Relaxed structures from a DFT study of C on In's site at the P core of the 30° Shockley partial in InP (F-43m)

They can include metastable forms and reference structures, such as a clean host or a free molecule. Learned potentials proposed many of the starting structures, and made any amorphous part.

The defect in the perfect supercell (CIn287P288, net moment 1 μB), relaxed in r2SCAN:
576
Lattice="21.7031 -20.4618 0 21.7031 20.4618 0 0 0 16.707" pbc="T T T"
P 21.703 -17.906 -0.001
In 19.293 -13.646 -0.002
P 12.059 -11.092 0
P 19.298 -11.087 -0.001
In 14.471 -10.235 0
In 21.71 -10.229 -0.001
P 14.471 -7.676 0
P 21.719 -7.67 -0.001
In 9.642 -6.825 0.001
In 16.884 -6.821 0
P 9.644 -4.266 0
P 16.881 -4.261 0
P 24.119 -4.262 0
P 38.57 -4.268 0.003
In 4.819 -3.412 0
In 12.056 -3.411 0
In 19.292 -3.405 0.001
In 26.53 -3.41 -0.001
P 4.821 -0.852 -0.001
P 12.056 -0.851 0
P 26.526 -0.852 0
P 40.986 -0.86 -0.001
P 19.288 -0.845 0.001
In 7.233 0.003 -0.001
In 14.467 0.005 0
In 21.702 0.004 0.001
In 28.939 -0.004 -0.001
P 7.236 2.563 -0.001
P 14.467 2.564 0
P 21.7 2.562 0.001
P 28.939 2.553 0
In 16.875 3.426 0.002
In 24.113 3.412 0.001
P 9.65 5.981 -0.001
P 16.872 5.987 0
P 24.112 5.97 0.002
P 31.353 5.951 0
In 19.288 6.828 0
In 26.525 6.819 0.001
In 33.763 6.811 -0.001
P 12.057 9.394 0.003
P 19.284 9.384 0.003
P 26.522 9.377 0.001
In 21.696 10.232 0
In 28.937 10.224 0.001
P 21.683 12.789 0
P 28.932 12.784 0.001
In 24.099 13.64 0.001
P 24.108 16.198 0
In 34.963 -6.818 1.951
P 15.625 9.463 2.024
P 17.989 12.807 2.024
In 20.5 -17.05 2.087
P 20.504 -14.492 2.087
P 27.733 -14.493 2.087
In 15.677 -13.649 2.086
In 22.917 -13.637 2.086
P 15.679 -11.089 2.087
P 22.924 -11.078 2.085
P 30.144 -11.083 2.087
In 18.091 -10.232 2.087
In 25.338 -10.225 2.082
P 10.85 -7.678 2.09
P 18.094 -7.673 2.088
P 25.369 -7.667 2.074
P 32.566 -7.679 2.084
In 13.263 -6.823 2.09
In 20.508 -6.818 2.088
In 27.798 -6.823 2.054
P 6.024 -4.267 2.088
P 13.262 -4.264 2.089
P 20.499 -4.258 2.09
P 27.744 -4.266 2.082
P 34.976 -4.271 2.084
In 8.437 -3.412 2.088
In 15.674 -3.408 2.089
In 22.912 -3.408 2.089
In 30.154 -3.417 2.086
In 37.38 -3.408 2.093
P 1.199 -0.856 2.086
P 8.438 -0.852 2.087
P 30.152 -0.863 2.081
P 37.379 -0.854 2.087
P 15.673 -0.849 2.089
P 22.909 -0.849 2.09
In 32.581 -0.061 2.054
In 3.612 -0.002 2.087
In 10.85 0.004 2.087
In 18.083 0.011 2.09
In 25.322 0 2.09
In 39.789 -0.001 2.089
P 32.567 2.51 2.074
P 3.615 2.556 2.087
P 10.851 2.564 2.086
P 18.08 2.571 2.09
P 25.32 2.559 2.09
P 39.792 2.556 2.087
In 6.027 3.411 2.088
In 13.262 3.422 2.087
In 20.494 3.417 2.09
In 27.733 3.407 2.089
In 34.969 3.392 2.082
P 13.259 5.983 2.085
P 20.491 5.975 2.091
P 27.731 5.965 2.09
P 34.97 5.952 2.085
In 8.441 6.823 2.089
In 22.904 6.823 2.09
In 30.147 6.809 2.088
In 15.652 6.887 2.062
P 22.9 9.381 2.091
P 30.143 9.369 2.09
In 10.85 10.229 2.093
In 25.314 10.229 2.09
In 32.555 10.225 2.089
In 18.055 10.253 2.075
P 25.306 12.788 2.09
In 20.428 13.64 2.062
In 27.722 13.636 2.09
P 20.482 16.197 2.085
In 22.897 17.047 2.087
P 14.44 12.808 4.111
P 21.704 -17.904 4.176
In 24.115 -17.051 4.176
P 16.886 -14.494 4.176
P 24.117 -14.493 4.176
In 19.297 -13.64 4.175
In 26.528 -13.64 4.176
P 12.061 -11.092 4.176
P 19.301 -11.081 4.175
P 26.531 -11.083 4.176
In 14.473 -10.235 4.176
In 21.714 -10.227 4.173
In 28.942 -10.232 4.176
P 14.474 -7.675 4.177
P 21.726 -7.669 4.172
P 28.954 -7.674 4.173
In 9.639 -6.826 4.179
In 16.888 -6.82 4.178
In 24.145 -6.821 4.164
In 31.363 -6.822 4.175
P 9.643 -4.266 4.177
P 16.882 -4.26 4.178
P 24.124 -4.263 4.174
P 31.356 -4.267 4.176
P 38.581 -4.264 4.178
In 4.814 -3.416 4.176
In 12.055 -3.41 4.177
In 19.293 -3.403 4.179
In 26.537 -3.415 4.173
In 33.767 -3.423 4.175
P 4.818 -0.857 4.176
P 12.055 -0.851 4.176
P 26.534 -0.857 4.174
P 33.769 -0.867 4.173
P 40.994 -0.852 4.177
P 19.289 -0.842 4.181
In -0.001 0 4.176
In 7.23 -0.003 4.176
In 14.466 0.007 4.176
In 21.703 0.005 4.179
In 28.948 -0.007 4.173
In 36.176 -0.003 4.176
P 7.232 2.556 4.176
P 14.465 2.567 4.175
P 21.699 2.564 4.18
P 28.944 2.55 4.174
P 36.176 2.554 4.176
In 9.643 3.41 4.176
In 16.869 3.444 4.17
In 24.113 3.412 4.18
In 31.363 3.383 4.165
In 38.587 3.409 4.176
P 31.357 5.946 4.172
P 9.644 5.967 4.177
P 16.855 6.01 4.158
P 24.109 5.971 4.181
In 12.053 6.824 4.177
In 19.276 6.838 4.172
In 26.524 6.818 4.179
In 33.765 6.81 4.174
P 12.057 9.38 4.178
P 19.265 9.397 4.166
P 26.519 9.377 4.18
In 21.681 10.239 4.172
In 28.935 10.222 4.179
In 14.462 10.255 4.162
P 21.655 12.796 4.158
P 28.928 12.782 4.18
In 16.855 13.639 4.162
In 24.079 13.638 4.17
P 24.103 16.196 4.175
In 19.286 17.053 4.177
In 20.5 -17.05 6.265
P 20.501 -14.492 6.265
P 27.731 -14.495 6.265
In 15.68 -13.642 6.265
In 22.912 -13.639 6.265
P 15.682 -11.084 6.265
P 22.915 -11.081 6.265
P 30.144 -11.086 6.265
In 18.095 -10.229 6.265
In 25.327 -10.231 6.265
P 10.851 -7.679 6.265
P 18.102 -7.67 6.265
P 25.335 -7.673 6.265
P 32.563 -7.677 6.265
In 13.264 -6.823 6.265
In 20.519 -6.818 6.265
In 27.746 -6.823 6.265
In 34.974 -6.826 6.265
P 6.02 -4.269 6.265
P 13.263 -4.263 6.265
P 20.504 -4.259 6.265
P 27.739 -4.265 6.265
P 34.972 -4.269 6.265
In 8.433 -3.415 6.265
In 15.674 -3.405 6.265
In 22.918 -3.411 6.265
In 30.15 -3.414 6.265
In 37.38 -3.409 6.265
P 1.203 -0.853 6.265
P 8.436 -0.856 6.265
P 22.914 -0.852 6.265
P 30.15 -0.858 6.265
P 37.381 -0.853 6.265
P 15.672 -0.845 6.265
In 3.615 -0.002 6.265
In 10.848 -0.001 6.265
In 18.079 0.023 6.265
In 25.328 -0.004 6.265
In 32.564 -0.012 6.265
In 39.791 0.002 6.265
P 32.563 2.545 6.265
P 3.616 2.556 6.265
P 10.848 2.557 6.265
P 18.07 2.588 6.265
P 25.324 2.555 6.265
P 39.791 2.559 6.265
In 6.028 3.409 6.265
In 13.258 3.415 6.265
In 20.488 3.425 6.265
In 27.739 3.404 6.265
In 34.972 3.406 6.265
P 13.259 5.973 6.265
P 20.48 5.985 6.265
P 27.734 5.962 6.265
P 34.972 5.964 6.265
In 8.439 6.819 6.265
In 15.664 6.844 6.265
In 22.896 6.829 6.265
In 30.152 6.8 6.265
P 15.654 9.404 6.265
P 22.887 9.388 6.265
P 30.146 9.362 6.265
In 10.851 10.228 6.265
In 18.069 10.242 6.265
In 25.304 10.232 6.265
In 32.556 10.223 6.265
P 18.055 12.798 6.265
P 25.288 12.79 6.266
In 20.471 13.641 6.265
In 27.709 13.634 6.265
P 20.49 16.199 6.265
In 22.902 17.051 6.265
P 19.289 -0.842 8.35
P 21.699 2.564 8.35
P 24.109 5.971 8.35
P 21.704 -17.904 8.354
In 24.115 -17.051 8.354
P 16.886 -14.494 8.354
P 24.117 -14.493 8.354
In 19.297 -13.64 8.355
In 26.528 -13.64 8.354
P 12.061 -11.092 8.355
P 19.301 -11.081 8.355
P 26.531 -11.083 8.355
In 14.473 -10.235 8.354
In 21.714 -10.227 8.357
In 28.942 -10.232 8.354
P 14.474 -7.675 8.353
P 21.726 -7.669 8.359
P 28.954 -7.674 8.357
In 9.639 -6.826 8.352
In 16.888 -6.82 8.352
In 24.145 -6.821 8.366
In 31.363 -6.822 8.355
P 9.643 -4.266 8.353
P 16.882 -4.26 8.353
P 24.124 -4.263 8.356
P 31.356 -4.267 8.354
P 38.581 -4.264 8.352
In 4.814 -3.416 8.355
In 12.055 -3.41 8.354
In 19.293 -3.403 8.351
In 26.537 -3.415 8.358
In 33.767 -3.422 8.355
P 4.818 -0.857 8.355
P 12.055 -0.851 8.354
P 26.534 -0.857 8.356
P 33.769 -0.867 8.357
P 40.994 -0.852 8.353
In 0 0 8.354
In 7.23 -0.003 8.354
In 14.466 0.007 8.354
In 21.703 0.005 8.351
In 28.948 -0.007 8.357
In 36.176 -0.003 8.354
P 7.232 2.556 8.354
P 14.465 2.567 8.355
P 28.943 2.55 8.356
P 36.176 2.554 8.355
In 9.643 3.41 8.354
In 16.868 3.444 8.361
In 24.113 3.412 8.351
In 31.363 3.383 8.366
In 38.587 3.409 8.355
P 31.357 5.946 8.358
P 9.644 5.967 8.354
P 16.855 6.01 8.373
In 12.053 6.824 8.353
In 19.276 6.838 8.358
In 26.524 6.818 8.351
In 33.765 6.81 8.356
P 12.057 9.38 8.352
P 19.265 9.397 8.365
P 26.519 9.377 8.35
In 21.681 10.239 8.358
In 28.935 10.222 8.351
In 14.462 10.255 8.368
P 14.44 12.808 8.42
P 21.655 12.796 8.373
P 28.928 12.782 8.35
In 16.855 13.639 8.369
In 24.079 13.638 8.361
P 24.103 16.196 8.355
In 19.287 17.053 8.353
In 20.5 -17.05 10.443
P 20.504 -14.492 10.444
P 27.733 -14.493 10.443
In 15.677 -13.649 10.445
In 22.917 -13.637 10.444
P 15.679 -11.089 10.443
P 22.924 -11.078 10.445
P 30.144 -11.083 10.443
In 18.091 -10.232 10.443
In 25.338 -10.225 10.449
P 10.85 -7.678 10.441
P 18.094 -7.673 10.442
P 32.566 -7.679 10.446
In 13.263 -6.823 10.441
In 20.508 -6.818 10.443
P 6.024 -4.267 10.442
P 13.262 -4.264 10.442
P 20.499 -4.258 10.441
P 27.744 -4.266 10.449
P 34.976 -4.271 10.446
In 8.437 -3.412 10.442
In 15.674 -3.408 10.441
In 22.912 -3.408 10.442
In 30.154 -3.417 10.444
In 37.38 -3.408 10.437
P 1.199 -0.856 10.445
P 8.438 -0.852 10.443
P 30.152 -0.863 10.449
P 37.379 -0.854 10.443
P 15.673 -0.849 10.441
P 22.909 -0.849 10.44
In 3.612 -0.002 10.443
In 10.85 0.004 10.443
In 18.083 0.011 10.44
In 25.322 0 10.44
In 39.789 -0.001 10.441
P 3.615 2.556 10.444
P 10.851 2.564 10.445
P 18.08 2.571 10.44
P 25.32 2.558 10.44
P 39.792 2.556 10.443
In 6.027 3.411 10.443
In 13.262 3.422 10.444
In 20.494 3.417 10.44
In 27.733 3.407 10.442
In 34.969 3.392 10.449
P 13.259 5.983 10.445
P 20.491 5.975 10.439
P 27.731 5.965 10.44
P 34.97 5.952 10.445
In 8.441 6.823 10.441
In 22.904 6.823 10.44
In 30.147 6.809 10.442
P 22.9 9.381 10.44
P 30.143 9.369 10.441
In 10.85 10.229 10.437
In 25.314 10.229 10.441
In 32.555 10.225 10.442
P 25.307 12.788 10.441
In 27.722 13.636 10.44
P 20.482 16.197 10.445
In 22.897 17.047 10.444
P 25.369 -7.667 10.456
In 27.797 -6.824 10.476
In 32.581 -0.061 10.476
P 32.567 2.51 10.456
In 15.652 6.887 10.469
P 15.624 9.464 10.507
In 18.055 10.253 10.456
P 17.988 12.807 10.507
In 20.427 13.64 10.469
In 34.962 -6.817 10.578
P 21.703 -17.906 12.532
In 24.116 -17.048 12.533
P 16.882 -14.507 12.532
P 24.125 -14.489 12.533
In 19.293 -13.646 12.532
In 26.539 -13.631 12.534
P 12.059 -11.092 12.53
P 19.298 -11.087 12.531
P 26.554 -11.071 12.536
In 14.471 -10.235 12.531
In 21.711 -10.23 12.532
In 28.969 -10.213 12.543
P 14.471 -7.676 12.53
P 21.719 -7.67 12.531
In 9.642 -6.825 12.53
In 16.884 -6.821 12.53
In 24.135 -6.82 12.533
P 9.644 -4.266 12.53
P 16.881 -4.261 12.53
P 24.119 -4.262 12.53
P 31.355 -4.267 12.54
P 38.57 -4.267 12.527
In 4.819 -3.412 12.53
In 12.056 -3.411 12.53
In 19.292 -3.405 12.53
In 26.53 -3.41 12.531
P 4.821 -0.852 12.531
P 12.056 -0.851 12.53
P 26.526 -0.852 12.53
P 40.986 -0.86 12.532
P 19.288 -0.845 12.529
In 7.233 0.003 12.531
In 14.467 0.005 12.53
In 21.702 0.004 12.529
In 28.939 -0.004 12.531
In 36.166 -0.036 12.543
In 43.399 -0.002 12.533
P 36.172 2.526 12.536
P 7.236 2.563 12.531
P 14.467 2.564 12.53
P 21.7 2.562 12.529
P 28.939 2.553 12.53
In 9.646 3.421 12.533
In 16.875 3.426 12.529
In 24.113 3.412 12.529
In 31.357 3.389 12.532
In 38.58 3.394 12.534
P 9.65 5.981 12.531
P 16.872 5.987 12.53
P 24.111 5.97 12.529
P 31.353 5.951 12.531
In 12.059 6.833 12.534
In 19.288 6.828 12.53
In 26.525 6.819 12.53
In 33.763 6.811 12.531
P 12.057 9.394 12.527
P 19.284 9.384 12.527
P 26.522 9.377 12.529
In 21.696 10.232 12.53
In 28.937 10.224 12.53
P 21.683 12.789 12.531
P 28.932 12.784 12.53
In 24.099 13.64 12.529
P 24.108 16.198 12.53
In 19.282 17.047 12.534
P 29.051 -7.658 12.568
In 31.502 -6.81 12.594
In 33.802 -3.558 12.594
P 33.785 -0.965 12.568
In 14.413 10.363 12.618
In 16.738 13.65 12.618
P 14.211 12.972 12.952
In 20.482 -17.071 14.619
P 20.496 -14.508 14.619
P 27.767 -14.461 14.619
In 15.676 -13.649 14.619
In 22.909 -13.645 14.619
P 15.678 -11.089 14.619
P 22.919 -11.084 14.619
P 30.234 -11.002 14.619
In 18.09 -10.232 14.619
In 25.333 -10.228 14.619
In 32.668 -10.107 14.619
P 10.85 -7.678 14.619
P 18.093 -7.673 14.619
P 25.352 -7.67 14.619
P 33.056 -7.492 14.618
In 13.263 -6.823 14.619
In 20.507 -6.818 14.619
In 27.772 -6.824 14.619
C 34.957 -6.814 14.617
P 34.962 -4.796 14.618
P 6.025 -4.266 14.619
P 13.262 -4.264 14.619
P 20.498 -4.259 14.619
P 27.735 -4.265 14.619
In 37.299 -3.558 14.618
In 8.437 -3.412 14.619
In 15.674 -3.408 14.619
In 22.911 -3.408 14.619
In 30.141 -3.409 14.618
P 37.333 -0.965 14.619
P 8.439 -0.853 14.619
P 30.146 -0.855 14.619
P 1.206 -0.849 14.619
P 15.673 -0.849 14.619
P 22.907 -0.85 14.619
In 39.745 -0.056 14.619
In 3.619 0.009 14.619
In 10.85 0.003 14.619
In 18.083 0.01 14.619
In 25.32 0.001 14.619
In 32.572 -0.038 14.619
P 32.562 2.524 14.619
P 39.773 2.514 14.619
P 3.629 2.57 14.619
P 10.851 2.562 14.619
P 18.08 2.57 14.619
P 25.319 2.559 14.619
In 6.042 3.435 14.619
In 13.262 3.416 14.619
In 20.494 3.415 14.619
In 27.732 3.407 14.619
In 34.968 3.394 14.619
P 13.262 5.976 14.619
P 20.494 5.973 14.619
P 27.731 5.965 14.619
P 34.968 5.954 14.619
In 15.668 6.838 14.619
In 22.907 6.822 14.619
In 30.146 6.809 14.619
In 8.479 6.882 14.619
P 15.67 9.399 14.619
P 22.904 9.38 14.619
P 30.143 9.369 14.619
In 18.085 10.233 14.618
In 25.316 10.23 14.619
In 32.555 10.225 14.619
P 18.066 12.787 14.619
P 25.308 12.788 14.619
In 20.48 13.643 14.619
In 27.723 13.637 14.619
P 20.492 16.199 14.619
In 22.905 17.054 14.619
P 14.211 12.971 16.285
In 31.503 -6.81 16.643
In 33.802 -3.559 16.643
In 14.414 10.363 16.62
In 16.738 13.649 16.62
In 24.116 -17.048 16.705
P 16.882 -14.507 16.705
P 24.125 -14.489 16.705
In 26.539 -13.631 16.703
P 26.554 -11.071 16.702
In 28.969 -10.213 16.695
P 29.052 -7.658 16.669
In 24.135 -6.82 16.705
P 31.355 -4.267 16.697
P 33.786 -0.966 16.669
In 36.166 -0.036 16.695
In 43.399 -0.002 16.704
P 36.172 2.526 16.702
In 9.646 3.421 16.705
In 31.357 3.389 16.705
In 38.58 3.394 16.703
In 12.059 6.833 16.704
In 19.282 17.047 16.703
